Relaxed structures: amorphous Ta0.8Ti0.2O2.4 on 4H-SiC

The learned potential PET-MAD made the insulator by melting and quenching. DFT then relaxed each cell, the stacks only partly.

A periodic stack with two interfaces, and hydrogen caps where the channel is cut (C120H24O72Si120Ta20Ti5), relaxed in r2SCAN:
361
Lattice="9.2284 5.328 0 -9.2284 5.328 0 0 0 43.0532" pbc="T T T"
Si -1.557 2.647 0.025
Si 1.604 2.656 0
Si 4.608 2.66 0.014
Si -6.158 5.339 0.047
Si 6.182 5.316 0.013
Si 3.064 5.359 0.009
Si 4.623 7.949 0.034
Si 1.578 8.014 0.013
Si 0.028 10.636 0.011
C 0.021 1.778 0.571
C -4.6 4.43 0.563
C -1.55 4.444 0.576
C 1.547 4.434 0.624
C 4.616 4.448 0.589
C -3.065 7.096 0.569
C 0.017 7.092 0.551
C -1.518 9.766 0.644
C -7.68 4.44 0.667
C -6.124 7.094 0.684
C 3.079 7.112 0.671
C 6.156 7.081 0.671
Si 0.005 1.775 2.495
Si -7.689 4.439 2.532
Si -4.608 4.439 2.492
Si -1.544 4.444 2.492
Si 1.54 4.438 2.511
Si 4.614 4.443 2.502
Si -6.147 7.102 2.536
Si -3.074 7.097 2.489
Si 0.004 7.1 2.489
Si 3.076 7.105 2.533
Si 6.151 7.096 2.532
Si -1.535 9.769 2.52
C -1.538 0.888 3.142
C 1.538 0.888 3.142
C -6.152 3.552 3.142
C -3.076 3.552 3.142
C 0 3.552 3.142
C 3.076 3.552 3.142
C 6.152 3.552 3.142
C -4.614 6.216 3.142
C -1.538 6.216 3.142
C 1.538 6.216 3.142
C 4.614 6.216 3.142
C 0 8.88 3.142
Si -1.538 0.888 5.036
Si 1.538 0.888 5.036
Si -6.152 3.552 5.036
Si -3.076 3.552 5.036
Si 0 3.552 5.036
Si 3.076 3.552 5.036
Si 6.152 3.552 5.036
Si -4.614 6.216 5.036
Si -1.538 6.216 5.036
Si 1.538 6.216 5.036
Si 4.614 6.216 5.036
Si 0 8.88 5.036
C -3.076 1.776 5.666
C 0 1.776 5.666
C 3.076 1.776 5.666
C -7.69 4.44 5.666
C -4.614 4.44 5.666
C -1.538 4.44 5.666
C 1.538 4.44 5.666
C 4.614 4.44 5.666
C 7.69 4.44 5.666
C -3.076 7.104 5.666
C 0 7.104 5.666
C 3.076 7.104 5.666
Si -3.076 1.776 7.554
Si 0 1.776 7.554
Si 3.076 1.776 7.554
Si -7.69 4.44 7.554
Si -4.614 4.44 7.554
Si -1.538 4.44 7.554
Si 1.538 4.44 7.554
Si 4.614 4.44 7.554
Si 7.69 4.44 7.554
Si -3.076 7.104 7.554
Si 0 7.104 7.554
Si 3.076 7.104 7.554
C 0 0 8.178
C -4.614 2.664 8.178
C -1.538 2.664 8.178
C 1.538 2.664 8.178
C 4.614 2.664 8.178
C -6.152 5.328 8.178
C -3.076 5.328 8.178
C 0 5.328 8.178
C 3.076 5.328 8.178
C 6.152 5.328 8.178
C -1.538 7.992 8.178
C 1.538 7.992 8.178
Si 0 0 10.071
Si -4.614 2.664 10.071
Si -1.538 2.664 10.071
Si 1.538 2.664 10.071
Si 4.614 2.664 10.071
Si -6.152 5.328 10.071
Si -3.076 5.328 10.071
Si 0 5.328 10.071
Si 3.076 5.328 10.071
Si 6.152 5.328 10.071
Si -1.538 7.992 10.071
Si 1.538 7.992 10.071
C -3.076 1.776 10.702
C 0 1.776 10.702
C 3.076 1.776 10.702
C -7.69 4.44 10.702
C -4.614 4.44 10.702
C -1.538 4.44 10.702
C 1.538 4.44 10.702
C 4.614 4.44 10.702
C 7.69 4.44 10.702
C -3.076 7.104 10.702
C 0 7.104 10.702
C 3.076 7.104 10.702
H -3.076 1.776 11.772
H 0 1.776 11.772
H 3.076 1.776 11.772
H -7.69 4.44 11.772
H -4.614 4.44 11.772
H -1.538 4.44 11.772
H 1.538 4.44 11.772
H 4.614 4.44 11.772
H 7.69 4.44 11.772
H -3.076 7.104 11.772
H 0 7.104 11.772
H 3.076 7.104 11.772
H -3.076 1.776 15.632
H 0 1.776 15.632
H 3.076 1.776 15.632
H -7.69 4.44 15.632
H -4.614 4.44 15.632
H -1.538 4.44 15.632
H 1.538 4.44 15.632
H 4.614 4.44 15.632
H 7.69 4.44 15.632
H -3.076 7.104 15.632
H 0 7.104 15.632
H 3.076 7.104 15.632
C -3.076 1.776 16.702
C 0 1.776 16.702
C 3.076 1.776 16.702
C -7.69 4.44 16.702
C -4.614 4.44 16.702
C -1.538 4.44 16.702
C 1.538 4.44 16.702
C 4.614 4.44 16.702
C 7.69 4.44 16.702
C -3.076 7.104 16.702
C 0 7.104 16.702
C 3.076 7.104 16.702
Si 0 0 17.333
Si -4.614 2.664 17.333
Si -1.538 2.664 17.333
Si 1.538 2.664 17.333
Si 4.614 2.664 17.333
Si -6.152 5.328 17.333
Si -3.076 5.328 17.333
Si 0 5.328 17.333
Si 3.076 5.328 17.333
Si 6.152 5.328 17.333
Si -1.538 7.992 17.333
Si 1.538 7.992 17.333
C 0 0 19.227
C -4.614 2.664 19.227
C -1.538 2.664 19.227
C 1.538 2.664 19.227
C 4.614 2.664 19.227
C -6.152 5.328 19.227
C -3.076 5.328 19.227
C 0 5.328 19.227
C 3.076 5.328 19.227
C 6.152 5.328 19.227
C -1.538 7.992 19.227
C 1.538 7.992 19.227
Si -3.076 1.776 19.85
Si 0 1.776 19.85
Si 3.076 1.776 19.85
Si -7.69 4.44 19.85
Si -4.614 4.44 19.85
Si -1.538 4.44 19.85
Si 1.538 4.44 19.85
Si 4.614 4.44 19.85
Si 7.69 4.44 19.85
Si -3.076 7.104 19.85
Si 0 7.104 19.85
Si 3.076 7.104 19.85
C -3.076 1.776 21.738
C 0 1.776 21.738
C 3.076 1.776 21.738
C -7.69 4.44 21.738
C -4.614 4.44 21.738
C -1.538 4.44 21.738
C 1.538 4.44 21.738
C 4.614 4.44 21.738
C 7.69 4.44 21.738
C -3.076 7.104 21.738
C 0 7.104 21.738
C 3.076 7.104 21.738
Si -1.538 0.888 22.369
Si 1.538 0.888 22.369
Si -6.152 3.552 22.369
Si -3.076 3.552 22.369
Si 0 3.552 22.369
Si 3.076 3.552 22.369
Si 6.152 3.552 22.369
Si -4.614 6.216 22.369
Si -1.538 6.216 22.369
Si 1.538 6.216 22.369
Si 4.614 6.216 22.369
Si 0 8.88 22.369
C -1.538 0.888 24.262
C 1.538 0.888 24.262
C -6.152 3.552 24.262
C -3.076 3.552 24.262
C 0 3.552 24.262
C 3.076 3.552 24.262
C 6.152 3.552 24.262
C -4.614 6.216 24.262
C -1.538 6.216 24.262
C 1.538 6.216 24.262
C 4.614 6.216 24.262
C 0 8.88 24.262
Si -3.072 1.776 24.896
Si 0.014 1.781 24.906
Si 3.064 1.777 24.892
Si -4.613 4.429 24.906
Si -1.546 4.442 24.923
Si 1.532 4.437 24.872
Si 4.613 4.431 24.872
Si -3.078 7.102 24.901
Si 0.003 7.105 24.884
Si 3.073 7.116 24.896
Si -1.531 9.767 24.904
Si 1.529 9.766 24.88
C 4.599 4.42 26.747
C 1.521 4.454 26.734
C -3.056 1.766 26.785
C 0.036 1.803 26.801
C 3.042 1.771 26.777
C -4.628 4.409 26.812
C -3.089 7.105 26.8
C -0.001 7.113 26.758
C 3.065 7.133 26.793
C -1.525 9.766 26.824
C 1.507 9.767 26.754
C -1.561 4.448 26.869
Si -6.195 5.303 27.332
Si 3.059 5.339 27.288
Si 0.019 0.036 27.435
Si -1.506 2.645 27.424
Si 4.574 2.642 27.393
Si 0.011 5.349 27.384
Si 6.135 5.301 27.353
Si -1.539 7.973 27.397
Si 1.511 8.018 27.43
Si 1.56 2.736 27.485
Si -3.134 5.337 27.477
Si 4.633 7.944 27.462
O 3.051 5.347 28.902
O -6.272 5.239 28.976
O 6.046 5.229 28.987
O 0.123 5.477 29.026
O -4.826 7.819 29.017
O -1.443 7.816 29.05
O 0.135 0.146 29.09
O -1.334 2.513 29.052
O 1.634 3.033 29.135
O -3.387 5.433 29.109
O 4.747 7.71 29.098
O 1.355 8.153 29.079
Ti -4.731 6.288 30.069
Ti 5.272 6.296 30.199
Ta -0.283 6.945 30.26
Ta 2.361 4.455 30.441
Ta -0.628 1.515 30.543
Ta -7.382 4.454 30.53
O 4.04 5.304 31.083
O 6.884 6.515 31.188
O -5.982 5.453 31.288
O 1.311 5.86 31.258
O -8.59 5.628 31.445
O 0.337 8.335 31.415
O 2.79 8.296 31.439
O -1.477 6.182 31.511
O -4.135 7.238 31.477
O 0.049 2.878 31.629
O 2.759 3.193 31.791
Ta 1.768 7.372 32.724
Ta 4.209 2.519 33.084
Ti 0.989 2.522 33.307
Ta -1.857 6.068 33.41
O -2.757 4.43 33.631
O 2.932 6.336 33.706
O 0.068 6.641 33.668
O 4.459 4.173 33.755
O -3.117 7.312 33.766
O 2.644 1.839 33.881
O 1.834 8.865 33.944
O -0.191 1.536 34.157
O 0.915 4.138 34.22
O 6.293 6.008 34.354
Ti 4.513 5.887 34.7
O -4.738 5.534 35.074
O 4.594 7.937 35.199
Ta -3.426 3.942 35.447
O -1.413 5.555 35.413
Ta 0.43 5.452 35.499
O -0.29 9.818 35.504
Ta -1.455 0.85 35.581
Ta 1.324 9.003 35.725
O -2.068 2.722 35.911
O 1.125 7.141 36.171
O 4.158 5.128 36.294
Ti -5.216 6.091 36.65
O -4.017 7.708 36.586
O -6.719 4.715 36.668
O 6.737 5.133 36.811
O -0.156 1.342 36.996
O 2.612 2.102 36.959
O 0.664 4.324 36.985
O -3.744 4.902 37.251
Ta 5.302 3.982 37.423
Ta 0.997 2.488 37.806
O -2.513 8.727 38.801
O 4.232 3.726 38.967
O -1.452 5.761 38.991
O -0.467 3.216 39.069
O -4.836 6.378 39.138
O 1.875 3.715 39.249
O 1.548 6.296 39.154
O 0.181 9.277 39.204
O 1.751 1.098 39.257
O -3.218 3.45 39.284
Ta -3.246 5.294 39.311
O 7.459 6.02 39.308
O 4.605 6.466 39.267
O 2.941 8.823 39.341
Ta 0.225 4.878 39.544
Ta 3.242 2.481 40.028
Ta -7.524 4.683 40.11
Ta 3.002 6.995 40.105
Ta -1.502 9.556 40.055
Ta -2.978 1.796 40.178
O -3.144 5.367 41.256
O 4.517 2.646 41.431
O 0.022 5.137 41.379
O 6.336 5.339 41.407
O 2.965 5.567 41.439
O 1.771 8.148 41.423
O -1.539 8.168 41.405
O 0.108 10.46 41.416
O -1.788 2.574 41.471
O 1.872 2.656 41.463
O -6.305 5.402 41.464
O 4.637 7.721 41.451
Si -3.084 5.33 42.927
Si 0.013 5.288 43.035
Si -1.529 8.008 43.032

A periodic stack with two interfaces, and hydrogen caps where the channel is cut (C120H24O72Si120Ta20Ti5), relaxed in r2SCAN:
361
Lattice="9.2284 5.328 0 -9.2284 5.328 0 0 0 43.8416" pbc="T T T"
Si 0.026 0.018 0.004
Si -1.551 2.646 0
Si -4.6 2.676 -0.003
Si 1.536 2.678 0.029
Si -6.17 5.346 -0.002
Si -3.09 5.311 0.025
Si 3.032 5.346 -0.003
Si -0.031 5.351 0.042
Si -1.58 7.998 -0.001
Si 1.529 8.003 0.06
C -0.003 1.789 0.627
C 3.077 1.792 0.625
C -7.693 4.446 0.639
C -1.549 4.43 0.632
C -4.633 4.45 0.618
C 1.511 4.456 0.634
C 4.587 4.463 0.597
C 7.691 4.451 0.587
C -3.119 7.107 0.599
C -0.028 7.128 0.646
C 3.081 7.114 0.616
C 6.144 7.088 0.624
Si -0.001 1.779 2.515
Si 3.082 1.779 2.51
Si -7.692 4.441 2.521
Si -4.618 4.443 2.511
Si -1.538 4.434 2.519
Si 1.533 4.441 2.52
Si 4.609 4.446 2.5
Si 7.693 4.442 2.497
Si -3.09 7.103 2.503
Si -0.008 7.111 2.524
Si 3.083 7.102 2.513
Si 6.151 7.096 2.508
C -1.538 0.888 3.142
C 1.538 0.888 3.142
C -6.152 3.552 3.142
C -3.076 3.552 3.142
C 0 3.552 3.142
C 3.076 3.552 3.142
C 6.152 3.552 3.142
C -4.614 6.216 3.142
C -1.538 6.216 3.142
C 1.538 6.216 3.142
C 4.614 6.216 3.142
C 0 8.88 3.142
Si -1.538 0.888 5.036
Si 1.538 0.888 5.036
Si -6.152 3.552 5.036
Si -3.076 3.552 5.036
Si 0 3.552 5.036
Si 3.076 3.552 5.036
Si 6.152 3.552 5.036
Si -4.614 6.216 5.036
Si -1.538 6.216 5.036
Si 1.538 6.216 5.036
Si 4.614 6.216 5.036
Si 0 8.88 5.036
C -3.076 1.776 5.666
C 0 1.776 5.666
C 3.076 1.776 5.666
C -7.69 4.44 5.666
C -4.614 4.44 5.666
C -1.538 4.44 5.666
C 1.538 4.44 5.666
C 4.614 4.44 5.666
C 7.69 4.44 5.666
C -3.076 7.104 5.666
C 0 7.104 5.666
C 3.076 7.104 5.666
Si -3.076 1.776 7.554
Si 0 1.776 7.554
Si 3.076 1.776 7.554
Si -7.69 4.44 7.554
Si -4.614 4.44 7.554
Si -1.538 4.44 7.554
Si 1.538 4.44 7.554
Si 4.614 4.44 7.554
Si 7.69 4.44 7.554
Si -3.076 7.104 7.554
Si 0 7.104 7.554
Si 3.076 7.104 7.554
C 0 0 8.178
C -4.614 2.664 8.178
C -1.538 2.664 8.178
C 1.538 2.664 8.178
C 4.614 2.664 8.178
C -6.152 5.328 8.178
C -3.076 5.328 8.178
C 0 5.328 8.178
C 3.076 5.328 8.178
C 6.152 5.328 8.178
C -1.538 7.992 8.178
C 1.538 7.992 8.178
Si 0 0 10.071
Si -4.614 2.664 10.071
Si -1.538 2.664 10.071
Si 1.538 2.664 10.071
Si 4.614 2.664 10.071
Si -6.152 5.328 10.071
Si -3.076 5.328 10.071
Si 0 5.328 10.071
Si 3.076 5.328 10.071
Si 6.152 5.328 10.071
Si -1.538 7.992 10.071
Si 1.538 7.992 10.071
C -3.076 1.776 10.702
C 0 1.776 10.702
C 3.076 1.776 10.702
C -7.69 4.44 10.702
C -4.614 4.44 10.702
C -1.538 4.44 10.702
C 1.538 4.44 10.702
C 4.614 4.44 10.702
C 7.69 4.44 10.702
C -3.076 7.104 10.702
C 0 7.104 10.702
C 3.076 7.104 10.702
H -3.076 1.776 11.772
H 0 1.776 11.772
H 3.076 1.776 11.772
H -7.69 4.44 11.772
H -4.614 4.44 11.772
H -1.538 4.44 11.772
H 1.538 4.44 11.772
H 4.614 4.44 11.772
H 7.69 4.44 11.772
H -3.076 7.104 11.772
H 0 7.104 11.772
H 3.076 7.104 11.772
H -3.076 1.776 15.632
H 0 1.776 15.632
H 3.076 1.776 15.632
H -7.69 4.44 15.632
H -4.614 4.44 15.632
H -1.538 4.44 15.632
H 1.538 4.44 15.632
H 4.614 4.44 15.632
H 7.69 4.44 15.632
H -3.076 7.104 15.632
H 0 7.104 15.632
H 3.076 7.104 15.632
C -3.076 1.776 16.702
C 0 1.776 16.702
C 3.076 1.776 16.702
C -7.69 4.44 16.702
C -4.614 4.44 16.702
C -1.538 4.44 16.702
C 1.538 4.44 16.702
C 4.614 4.44 16.702
C 7.69 4.44 16.702
C -3.076 7.104 16.702
C 0 7.104 16.702
C 3.076 7.104 16.702
Si 0 0 17.333
Si -4.614 2.664 17.333
Si -1.538 2.664 17.333
Si 1.538 2.664 17.333
Si 4.614 2.664 17.333
Si -6.152 5.328 17.333
Si -3.076 5.328 17.333
Si 0 5.328 17.333
Si 3.076 5.328 17.333
Si 6.152 5.328 17.333
Si -1.538 7.992 17.333
Si 1.538 7.992 17.333
C 0 0 19.227
C -4.614 2.664 19.227
C -1.538 2.664 19.227
C 1.538 2.664 19.227
C 4.614 2.664 19.227
C -6.152 5.328 19.227
C -3.076 5.328 19.227
C 0 5.328 19.227
C 3.076 5.328 19.227
C 6.152 5.328 19.227
C -1.538 7.992 19.227
C 1.538 7.992 19.227
Si -3.076 1.776 19.85
Si 0 1.776 19.85
Si 3.076 1.776 19.85
Si -7.69 4.44 19.85
Si -4.614 4.44 19.85
Si -1.538 4.44 19.85
Si 1.538 4.44 19.85
Si 4.614 4.44 19.85
Si 7.69 4.44 19.85
Si -3.076 7.104 19.85
Si 0 7.104 19.85
Si 3.076 7.104 19.85
C -3.076 1.776 21.738
C 0 1.776 21.738
C 3.076 1.776 21.738
C -7.69 4.44 21.738
C -4.614 4.44 21.738
C -1.538 4.44 21.738
C 1.538 4.44 21.738
C 4.614 4.44 21.738
C 7.69 4.44 21.738
C -3.076 7.104 21.738
C 0 7.104 21.738
C 3.076 7.104 21.738
Si -1.538 0.888 22.369
Si 1.538 0.888 22.369
Si -6.152 3.552 22.369
Si -3.076 3.552 22.369
Si 0 3.552 22.369
Si 3.076 3.552 22.369
Si 6.152 3.552 22.369
Si -4.614 6.216 22.369
Si -1.538 6.216 22.369
Si 1.538 6.216 22.369
Si 4.614 6.216 22.369
Si 0 8.88 22.369
C -1.538 0.888 24.262
C 1.538 0.888 24.262
C -6.152 3.552 24.262
C -3.076 3.552 24.262
C 0 3.552 24.262
C 3.076 3.552 24.262
C 6.152 3.552 24.262
C -4.614 6.216 24.262
C -1.538 6.216 24.262
C 1.538 6.216 24.262
C 4.614 6.216 24.262
C 0 8.88 24.262
Si 0.003 1.779 24.878
Si -4.612 4.436 24.879
Si -1.535 4.439 24.886
Si 1.531 4.445 24.928
Si 4.614 4.434 24.896
Si -6.151 7.102 24.87
Si -3.075 7.099 24.919
Si 0.007 7.095 24.911
Si 3.076 7.103 24.872
Si 6.157 7.1 24.882
Si -1.53 9.765 24.894
Si 1.531 9.765 24.897
C 0.014 1.788 26.742
C -1.538 4.429 26.738
C -6.144 7.087 26.737
C 3.091 7.101 26.73
C -4.611 4.424 26.762
C 4.623 4.422 26.803
C 0.027 7.086 26.819
C 6.175 7.083 26.773
C -1.512 9.756 26.79
C 1.526 9.759 26.807
C 1.535 4.45 26.867
C -3.066 7.087 26.859
Si -6.148 5.303 27.321
Si 0.001 0.044 27.449
Si 1.552 2.65 27.372
Si -1.516 2.67 27.358
Si -3.064 5.264 27.428
Si 3.1 5.347 27.415
Si 6.179 5.305 27.36
Si -4.633 7.972 27.42
Si -1.496 7.979 27.402
Si 1.575 7.978 27.397
Si 4.637 7.972 27.355
Si -0.062 5.312 27.531
O -0.037 0.272 29.049
O 1.633 2.475 29.02
O -1.446 2.713 29
O -3.06 5.022 29.035
O 6.256 5.227 29.016
O -6.155 5.343 29
O 3.229 5.549 29.036
O 4.614 7.905 28.985
O 4.365 2.557 29.067
O -0.37 5.311 29.118
O 1.793 7.94 29.063
O -1.364 7.983 29.054
Ta -6.113 6.821 30.088
Ta 3.196 7.184 30.084
Ti 0.022 1.8 30.294
Ta -1.819 4.232 30.38
Ta 6.542 5.136 30.824
Ta -1.414 7.607 30.879
O -0.225 3.46 31.053
O -1.465 1.129 31.226
O 1.581 1.367 31.213
O -3.035 8.55 31.171
O -1.951 5.904 31.376
O 4.991 6.115 31.351
O 2.163 6.211 31.351
O 3.648 8.521 31.544
O -0.861 9.501 31.509
O -2.929 3.239 31.575
O -5.108 6.08 31.566
O 0.098 7.446 32.176
Ta -5.662 4.788 32.833
Ta 5.2 7.463 32.869
O -7.498 4.389 32.966
Ti 1.748 6.554 33.034
Ta -0.101 9.163 33.272
O 1.379 4.842 33.467
O 3.463 6.884 33.57
O -4.313 3.817 33.742
O -1.967 8.973 33.836
O 6.225 6.277 33.945
O -5.725 5.887 34.436
O 8.941 5.415 34.512
O 0.611 7.762 34.517
O -0.232 2.872 34.729
Ta 1.214 4.005 35.115
Ta 6.913 4.885 35.263
O 2.65 2.93 35.365
Ti -0.133 1.407 35.833
O 1.167 5.699 36.044
O 5.273 4.518 36.088
Ta -6.03 6.365 36.239
O -1.208 8.803 36.311
O 7.53 6.251 36.502
Ta 0.204 7.581 36.468
O 1.406 0.816 36.651
O -5.505 4.837 37.118
O 0.473 3.397 37.164
O 1.583 8.39 37.28
O -4.993 7.558 37.383
O 4.287 7.375 37.529
Ta 4.581 4.002 37.8
O 2.847 4.848 37.751
O -0.329 6.27 37.793
Ta 0.996 4.89 38.072
Ta 3.366 8.609 38.332
O 6.209 3.938 38.639
O -7.215 4.597 39.627
O -4.532 3.874 39.652
O 2.606 7.23 39.672
O 0.119 1.42 40.026
O -2.731 1.784 40.031
O 2.78 1.996 40.004
O 4.292 4.246 39.951
O 1.46 4.639 39.979
O -1.82 4.549 40.054
O -2.97 7.199 40.133
O -0.072 6.937 40.187
O 7.763 4.534 40.34
Ta 6.116 3.711 40.663
Ta -3.22 3.37 40.845
Ta -7.509 5.905 40.786
Ti -1.318 0.926 40.925
Ti 2.878 3.479 40.988
Ta -1.626 6.175 40.96
Ta 1.595 6.506 40.986
O 4.513 2.929 42.127
O 0.154 0.153 42.208
O -1.629 2.546 42.2
O 1.67 2.688 42.234
O -4.45 2.752 42.216
O -2.967 5.184 42.215
O 6.185 5.2 42.154
O 2.818 5.337 42.173
O -6.286 5.397 42.219
O -0.082 5.521 42.245
O -1.785 7.892 42.207
O 1.576 7.898 42.267
Si 4.579 2.703 43.788
Si 6.136 5.319 43.797
